Relaxed surfaces of BiKWMoO8 (I-4)

Miller indices refer to the conventional cell with roughly a = 5.3 Å, c = 11.7 Å. A slab's termination, or an adsorbate's site, needn't be the most stable one. Unless it was free, the lattice is the bulk crystal's, which may come from another functional.

A (112) slab (4 Bi, 4 K, 4 Mo, 32 O and 4 W atoms), relaxed in r2SCAN+rVV10 with the first 22 atoms held:
48
Lattice="6.9724 0 0 0 7.5648 0 0 0 28.5881" pbc="T T F"
O 6.515 4.058 11.934
O 4.289 2.283 11.953
O 3.99 5.282 12.416
Bi 4.92 0 12.689
Mo 1.434 1.891 12.689
W 4.92 3.782 12.689
K 1.434 5.674 12.689
O 2.509 0.493 12.92
O 6.785 1.502 13.306
O 2.086 3.289 13.574
O 6.25 6.063 14.135
O 4.888 3.507 14.453
O 4.463 0.275 15.112
O 2.237 6.065 15.131
O 1.938 1.499 15.593
W 2.869 0 15.867
K 6.355 1.891 15.867
Bi 2.869 3.782 15.867
Mo 6.355 5.674 15.867
O 0.457 4.276 16.097
O 4.733 5.284 16.483
O 0.035 7.071 16.751
O 3.52 5.799 7.949
O 6.448 5.978 8.821
O 6.203 1.46 9.03
O 1.728 0.053 9.181
K 3.556 1.835 9.291
Mo 3.548 5.61 9.627
W 0.036 7.513 9.575
Bi 6.915 3.862 9.72
O 4.673 4.196 9.925
O 1.933 4.969 10.157
O 4.201 7.091 10.423
O 1.33 2.273 10.959
O 6.832 7.269 11.353
O 4.107 2.228 17.241
O 2.836 7.255 17.629
O 2.379 4.197 18.147
O 0.329 2.129 18.297
Bi 0.637 0.037 18.823
O 6.78 5.23 18.753
Mo 4.301 1.735 18.965
W 0.843 3.778 18.975
O 5.429 0.298 19.147
K 4.23 5.534 19.413
O 2.773 1.379 19.732
O 5.029 3.057 19.803
O 1.23 3.741 20.641

A (100) slab (4 Bi, 4 K, 4 Mo, 32 O and 4 W atoms), relaxed in r2SCAN+rVV10 with the first 16 atoms held:
48
Lattice="5.3491 0 0 0 11.7145 0 0 0 26.1107" pbc="T T F"
Bi 2.675 0 11.718
Mo 0 2.929 11.718
W 2.675 5.857 11.718
K 0 8.786 11.718
O 1.264 1.901 12.431
O 3.929 6.787 12.584
O 4.636 3.956 12.982
O 1.809 4.927 12.973
O 3.388 9.813 13.129
O 0.866 10.784 13.138
O 4.094 0.93 13.527
O 1.411 7.758 13.679
W 0 0 14.393
K 2.675 2.929 14.393
Bi 0 5.857 14.393
Mo 2.675 8.786 14.393
O 4.738 0.838 7.986
O 3.528 9.697 7.966
O 1.512 7.447 8.248
O 0.921 10.022 8.275
K 2.866 2.657 8.827
Mo 2.578 8.762 9.011
W 0.183 11.441 9.069
Bi 0.08 6.144 9.215
O 3.937 7.582 9.682
O 1.565 0.647 9.79
O 0.722 3.883 10.399
O 3.461 4.866 10.488
O 2.185 9.582 10.53
O 4.506 10.976 10.473
O 1.297 6.747 10.867
O 4.067 1.937 11.008
O 3.957 7.795 15.103
O 1.378 0.89 15.244
O 0.489 3.725 15.581
O 3.518 5.119 15.637
O 4.562 10.723 15.623
O 1.953 9.74 15.712
O 1.11 6.504 16.321
O 4.087 1.725 16.429
Bi 2.595 0.287 16.896
W 2.491 5.583 17.042
Mo 0.097 2.905 17.1
K 5.157 8.515 17.284
O 1.754 4.164 17.836
O 1.162 1.59 17.862
O 4.496 3.84 18.145
O 3.285 6.695 18.125

A (114) slab (5 Bi, 5 K, 5 Mo, 40 O and 5 W atoms), relaxed in r2SCAN+rVV10 with the first 29 atoms held:
60
Lattice="7.5648 0 0 3.7824 9.5673 0 0 0 29.3019" pbc="T T F"
O 5.282 3.234 12.018
O 7.071 1.234 12.338
O 7.84 5.96 12.259
O 2.283 2.799 12.355
O 5.284 7.35 12.411
O 3.507 5.341 12.739
O 4.276 0.619 12.815
W 3.782 3.586 12.922
Bi 7.565 3.586 12.922
O 6.063 5.14 14.123
Mo 5.674 6.874 14.08
K 9.456 6.874 14.08
O 1.499 0.243 14.333
O 4.058 2.97 14.575
O 9.067 4.36 14.727
O 7.071 7.811 14.654
O 9.848 9.375 14.671
O 7.289 2.35 15.055
O 4.276 7.196 15.13
Bi 3.782 0.595 15.237
W 7.565 0.595 15.237
O 2.28 2.149 16.438
Mo 1.891 3.883 16.395
K 5.674 3.883 16.395
O 9.064 6.82 16.649
O 4.058 9.546 16.891
O 5.284 1.369 17.043
O 3.289 4.82 16.97
O 6.065 6.385 16.986
O 8.832 3.943 7.976
K 5.682 3.238 9.177
O 2.099 1.878 9.493
Mo 1.762 3.557 9.559
O 9.1 6.148 9.709
O 5.985 5.919 9.902
O 5.457 0.8 10.135
O 3.406 4.307 10.109
W 7.559 6.515 10.586
O 7.465 8.244 10.647
O 7.861 3.786 10.651
Bi 3.726 6.382 10.671
K 1.902 0.297 11.539
Mo 5.697 0.27 11.746
O 10.085 8.145 11.771
Bi 3.606 7.216 17.396
O 8.048 4.212 17.52
W 7.54 7.114 17.616
O 7.214 8.851 17.596
Mo 5.846 0.886 18.662
O 9.924 8.703 18.773
O 5.469 4.02 19.021
K 2.113 0.893 19.057
O 7.298 1.889 19.175
O 7.7 6.446 19.26
O 2.382 3.552 19.521
O 3.633 6.207 19.497
Bi 7.633 4.047 19.627
O 4.596 1.259 19.775
W 3.916 4.489 19.868
O 4.24 4.415 21.547

A (001) slab (2 Bi, 2 K, 2 Mo, 16 O and 2 W atoms), relaxed in r2SCAN+rVV10 with the first 10 atoms held:
24
Lattice="5.3491 0 0 0 5.3491 0 0 0 26.3035" pbc="T T F"
Mo 2.675 0 11.639
K 0 2.675 11.639
O 1.411 0.713 12.666
O 3.938 4.636 12.666
O 3.929 1.809 13.637
O 1.42 3.54 13.637
Bi 0 0 14.567
W 2.675 2.675 14.567
O 1.809 1.42 15.497
O 3.54 3.929 15.497
O 4.191 0.871 7.696
O 1.158 4.478 7.696
W 0 0 8.684
Bi 2.675 2.675 8.99
O 0.913 1.3 9.576
O 4.436 4.049 9.576
O 3.414 1.282 10.561
O 1.935 4.067 10.561
O 4.554 1.312 16.238
O 0.795 4.037 16.238
Mo 0 2.675 17.201
K 2.675 0 17.763
O 1.193 2.045 18.257
O 4.156 3.304 18.257
